Relaxed point defects in ZrMo2O8 (Pmn21)

Each is one defect in a periodic cell, named by the atoms that it adds and removes. Nearby atoms may have rearranged, and its site needn't be the most stable one. Unless it was free, the lattice is the bulk crystal's, which may come from another functional.

One interstitial K atom (KMo32O128Zr16, charge +1), relaxed in r2SCAN:
177
Lattice="-11.8156 0 9.194 -11.8156 0 -9.194 0 -14.6839 9.194" pbc="T T T"
O -16.295 -0.39 -5.079
O -13.25 -0.396 -5.07
O -10.379 -0.395 -5.07
O -7.335 -0.39 -5.08
O -11.816 -5.319 -4.614
Zr -14.783 -1.745 -4.599
Zr -8.848 -1.745 -4.6
O -13.319 -3.075 -3.951
O -10.314 -3.073 -3.954
Mo -11.815 -3.327 -3.009
O -14.771 -0.934 -2.647
O -8.858 -0.934 -2.647
O -11.822 -9.427 -1.857
O -11.815 -4.776 -1.906
O -17.726 -2.035 -1.907
O -11.814 -2.028 -1.933
O -5.904 -2.036 -1.909
Mo -14.755 -7.888 -0.927
Mo -8.871 -7.89 -0.923
Mo -20.649 -0.589 -0.9
Mo -14.769 -0.58 -0.907
Mo -8.862 -0.58 -0.908
Mo -2.982 -0.589 -0.9
O -13.287 -6.959 -0.488
O -10.335 -6.956 -0.487
O -16.185 -6.929 -0.478
O -7.438 -6.937 -0.473
Zr -11.815 -13.014 -0.002
O -14.689 -9.344 -0.027
O -8.943 -9.345 -0.02
Zr -17.739 -5.587 -0.003
Zr -5.889 -5.586 -0.003
Zr -11.814 -5.506 -0.017
O -20.651 -2.04 -0.009
O -14.774 -2.029 -0.008
O -8.856 -2.029 -0.008
O -2.98 -2.04 -0.009
O -13.229 -11.604 0.696
O -10.403 -11.602 0.692
O -19.179 -4.271 0.674
O -16.287 -4.257 0.672
O -13.276 -4.253 0.663
O -10.356 -4.251 0.665
O -7.344 -4.258 0.67
O -4.45 -4.271 0.675
K -11.817 -9.176 0.84
Mo -14.758 -11.392 1.635
Mo -8.872 -11.388 1.63
Mo -20.681 -4.01 1.627
Mo -14.787 -3.998 1.618
Mo -8.843 -3.997 1.618
Mo -2.947 -4.01 1.627
O -11.814 -6.469 1.918
O -17.725 -6.415 1.944
O -5.905 -6.413 1.945
O -11.815 -13.769 1.951
O -14.764 -12.698 2.701
O -8.865 -12.695 2.693
O -14.704 -9.933 2.707
O -8.928 -9.932 2.707
O -20.68 -5.312 2.701
O -14.773 -5.305 2.685
O -8.855 -5.304 2.685
O -2.946 -5.312 2.701
O -20.678 -2.563 2.714
O -14.792 -2.562 2.714
O -8.839 -2.561 2.714
O -2.952 -2.562 2.714
Mo -11.815 -14.112 3.7
Mo -17.72 -6.774 3.682
Mo -11.815 -6.754 3.682
Mo -5.912 -6.773 3.683
O -19.156 -7.751 4.106
O -16.279 -7.752 4.09
O -7.352 -7.752 4.089
O -22.195 -7.744 4.112
O -13.242 -7.749 4.083
O -10.389 -7.748 4.087
O -4.476 -7.748 4.107
O -1.433 -7.745 4.109
O -16.28 -0.386 4.117
O -13.25 -0.389 4.122
O -10.38 -0.388 4.123
O -7.35 -0.386 4.117
O -11.815 -12.653 4.582
O -17.729 -12.649 4.593
O -5.901 -12.649 4.595
Zr -20.679 -9.09 4.582
Zr -14.777 -9.098 4.612
Zr -8.853 -9.099 4.611
Zr -2.953 -9.088 4.579
O -17.715 -5.328 4.583
O -11.815 -5.295 4.562
O -5.916 -5.327 4.584
Zr -14.77 -1.745 4.601
Zr -8.86 -1.745 4.601
O -19.243 -10.418 5.272
O -16.231 -10.415 5.255
O -13.318 -10.416 5.263
O -10.314 -10.416 5.262
O -7.401 -10.417 5.257
O -4.389 -10.416 5.271
O -19.224 -3.083 5.262
O -16.22 -3.077 5.262
O -13.318 -3.067 5.269
O -10.314 -3.065 5.268
O -7.413 -3.077 5.264
O -4.408 -3.081 5.261
Mo -17.735 -10.676 6.213
Mo -11.815 -10.676 6.216
Mo -5.895 -10.675 6.213
Mo -17.721 -3.339 6.212
Mo -11.816 -3.318 6.221
Mo -5.91 -3.338 6.213
O -14.76 -8.269 6.54
O -8.868 -8.27 6.54
O -20.681 -8.242 6.537
O -2.945 -8.239 6.532
O -14.785 -0.932 6.555
O -8.845 -0.931 6.555
O -17.733 -12.111 7.315
O -11.816 -12.118 7.311
O -5.897 -12.109 7.317
O -17.729 -9.37 7.282
O -11.814 -9.372 7.287
O -5.901 -9.368 7.281
O -17.722 -4.783 7.307
O -11.816 -4.769 7.306
O -5.91 -4.782 7.308
O -11.815 -2.016 7.297
Mo -14.763 -7.918 8.285
Mo -8.865 -7.919 8.285
O -22.091 -14.296 8.725
O -19.223 -14.294 8.72
O -16.203 -14.284 8.708
O -13.332 -14.293 8.711
O -10.298 -14.293 8.709
O -7.428 -14.283 8.708
O -4.409 -14.295 8.718
O -1.541 -14.296 8.727
O -16.204 -6.951 8.705
O -7.424 -6.952 8.706
O -13.331 -6.944 8.71
O -10.297 -6.944 8.708
Zr -17.708 -12.934 9.196
Zr -11.815 -12.943 9.194
Zr -5.923 -12.934 9.196
O -14.764 -9.368 9.18
O -8.865 -9.368 9.181
Zr -11.814 -5.585 9.19
O -19.195 -11.611 9.862
O -16.275 -11.598 9.862
O -13.266 -11.611 9.856
O -10.365 -11.61 9.857
O -7.356 -11.598 9.864
O -4.434 -11.614 9.866
O -13.263 -4.264 9.868
O -10.366 -4.264 9.868
Mo -14.766 -11.35 10.806
Mo -8.866 -11.35 10.807
O -17.719 -13.736 11.149
O -5.911 -13.737 11.149
O -11.813 -6.414 11.14
O -11.814 -13.743 11.156
O -14.767 -12.65 11.881
O -8.862 -12.651 11.882
O -14.757 -9.907 11.904
O -8.877 -9.908 11.906
Mo -17.716 -14.097 12.889
Mo -11.815 -14.098 12.896
Mo -5.914 -14.098 12.889
Mo -11.814 -6.769 12.879
O -11.814 -12.645 13.797
O -13.315 -10.418 14.478
O -10.32 -10.414 14.483
Mo -11.818 -10.712 15.413
O -11.819 -12.152 16.512
